Relaxed surfaces of BIr14Zn14 (P3)

Miller indices refer to the conventional cell with roughly a = 7.4 Å, c = 8.4 Å. A slab's termination, or an adsorbate's site, needn't be the most stable one. Unless it was free, the lattice is the bulk crystal's, which may come from another functional.

A (0001) slab (BIr14Zn14), relaxed in RPBE with the first 15 atoms held:
29
Lattice="7.498 0 0 -3.749 6.4935 0 0 0 21.6903" pbc="T T F"
B 0 0 5.974
Ir 0.567 1.682 6.899
Ir -2.576 5.161 6.899
Ir 2.008 6.143 6.899
Ir 3.281 0.639 6.966
Ir 5.304 2.522 6.966
Ir 2.662 3.333 6.966
Ir 0 4.329 6.998
Zn 1.627 0.318 9.004
Zn 6.409 1.25 9.004
Zn 3.749 2.164 9.013
Zn 3.211 4.926 9.004
Zn 1.083 3.134 9.06
Zn -1.577 3.988 9.06
Zn 0.493 5.865 9.06
Ir 0.532 1.542 11.117
Ir -2.68 5.261 11.117
Ir 2.147 6.183 11.117
Ir 3.21 0.629 11.16
Ir 5.349 2.466 11.16
Ir 2.688 3.399 11.16
Ir 0 4.329 11.19
Zn 1.596 0.303 13.278
Zn 6.437 1.23 13.278
Zn 3.749 2.164 13.305
Zn 1.073 3.068 13.284
Zn -1.629 4.03 13.284
Zn 3.214 4.96 13.278
Zn 0.556 5.889 13.284

A (0001) slab with Cl added as an adsorbate (BClIr14Zn14), relaxed in RPBE with the first 15 atoms held:
30
Lattice="7.498 0 0 -3.749 6.4935 0 0 0 21.6903" pbc="T T F"
B 0 0 5.974
Ir 0.567 1.682 6.899
Ir -2.576 5.161 6.899
Ir 2.008 6.143 6.899
Ir 3.281 0.639 6.966
Ir 5.304 2.522 6.966
Ir 2.662 3.333 6.966
Ir 0 4.329 6.998
Zn 1.627 0.318 9.004
Zn 6.409 1.25 9.004
Zn 3.749 2.164 9.013
Zn 3.211 4.926 9.004
Zn 1.083 3.134 9.06
Zn -1.577 3.988 9.06
Zn 0.493 5.865 9.06
Ir 0.573 1.533 11.112
Ir 2.694 3.364 11.147
Ir -2.656 5.277 11.107
Ir 2.119 6.191 11.116
Ir 5.326 2.425 11.156
Ir -0.015 4.362 11.179
Ir 3.211 0.619 11.267
Zn 6.513 1.24 13.233
Zn 1.034 3.116 13.242
Zn -1.648 3.958 13.237
Zn 3.217 4.951 13.249
Zn 1.496 0.266 13.294
Zn 3.765 2.272 13.321
Zn 0.642 5.802 13.309
Cl 3.248 0.591 15.188

A (0001) slab with OH added as an adsorbate (BHIr14OZn14), relaxed in RPBE with the first 14 atoms held:
31
Lattice="7.498 0 0 -3.749 6.4935 0 0 0 21.6903" pbc="T T F"
Zn 1.608 0.305 5.922
Zn 6.43 1.24 5.922
Zn 3.749 2.164 5.898
Zn 1.075 3.07 5.912
Zn -1.628 4.027 5.912
Zn 3.209 4.949 5.922
Zn 0.553 5.89 5.912
Ir 0 4.329 8.007
Ir 3.224 0.627 8.052
Ir 0.531 1.539 8.071
Ir 5.342 2.479 8.052
Ir 2.68 3.387 8.052
Ir -2.682 5.264 8.071
Ir 2.151 6.184 8.071
Zn 1.09 3.134 10.138
Zn -1.58 3.98 10.134
Zn 0.492 5.875 10.14
Zn 1.59 0.313 10.22
Zn 6.428 1.222 10.216
Zn 3.743 2.164 10.163
Zn 3.224 4.959 10.218
Ir 3.264 0.629 12.218
Ir 5.312 2.524 12.215
Ir 2.649 3.352 12.216
Ir -0.009 4.332 12.188
Ir 0.539 1.619 12.286
Ir -2.629 5.209 12.294
Ir 2.072 6.166 12.278
B -3.734 6.489 13.591
O 3.746 6.45 14.963
H -0.382 0.743 15.386

A (0001) slab (BIr14Zn14), relaxed in RPBE with the first 14 atoms held:
29
Lattice="7.498 0 0 -3.749 6.4935 0 0 0 21.6903" pbc="T T F"
Zn 1.608 0.305 5.922
Zn 6.43 1.24 5.922
Zn 3.749 2.164 5.898
Zn 1.075 3.07 5.912
Zn -1.628 4.027 5.912
Zn 3.209 4.949 5.922
Zn 0.553 5.89 5.912
Ir 0 4.329 8.007
Ir 3.224 0.627 8.052
Ir 0.531 1.539 8.071
Ir 5.342 2.479 8.052
Ir 2.68 3.387 8.052
Ir -2.682 5.264 8.071
Ir 2.151 6.184 8.071
Zn 1.096 3.14 10.123
Zn -1.577 3.974 10.123
Zn 0.482 5.872 10.123
Zn 1.592 0.316 10.232
Zn 6.428 1.221 10.231
Zn 3.749 2.165 10.157
Zn 3.226 4.957 10.231
Ir 3.284 0.64 12.223
Ir 5.302 2.524 12.222
Ir 2.66 3.33 12.223
Ir 0 4.329 12.186
Ir 0.568 1.688 12.305
Ir -2.572 5.156 12.304
Ir 2.003 6.144 12.305
B 0.001 0 13.224
